Relaxed surfaces of Ta4Mo3Te14 (P-62c)

Miller indices refer to the conventional cell with roughly a = 9.6 Å, c = 14.7 Å. A slab's termination, or an adsorbate's site, needn't be the most stable one. Unless it was free, the lattice is the bulk crystal's, which may come from another functional.

A (0001) slab (6 Mo, 8 Ta and 28 Te atoms), relaxed in r2SCAN+rVV10:
42
Lattice="9.5703 0 0 4.7851 8.3048 0 0 0 25.9352" pbc="T T F"
Te 2.06 0.502 7.479
Te 8.141 1.542 7.526
Te 4.798 2.803 7.455
Te 7.486 5.168 7.534
Te 4.173 6.298 7.474
Te 10.942 3.939 7.566
Te 10.258 7.542 7.579
Mo 6.039 1.303 9.329
Mo 2.886 2.423 9.328
Ta 8.788 3.525 9.337
Mo 5.442 4.672 9.329
Ta 11.761 5.923 9.339
Ta 8.108 7.23 9.339
Ta 4.822 8.267 9.33
Te 8.126 1.527 11.117
Te 10.937 3.936 11.093
Te 7.487 5.171 11.129
Te 10.26 7.54 11.084
Te 2.054 0.524 11.167
Te 4.798 2.803 11.204
Te 4.191 6.293 11.173
Te 9.583 5.502 14.731
Te 8.976 2.012 14.762
Te 2.701 3.134 14.807
Te 6.152 4.368 14.842
Te 12.911 6.778 14.818
Te 6.839 7.781 14.768
Te 5.475 0.765 14.851
Ta 0.036 0.038 16.605
Ta 3.323 1.075 16.597
Ta 6.976 2.381 16.596
Mo 10.227 3.633 16.607
Ta 4.003 4.78 16.598
Mo 7.671 5.882 16.607
Mo 10.824 7.002 16.606
Te 5.473 0.763 18.357
Te 2.7 3.137 18.401
Te 6.157 4.365 18.369
Te 12.926 6.763 18.41
Te 8.958 2.007 18.461
Te 9.584 5.502 18.481
Te 6.845 7.803 18.457
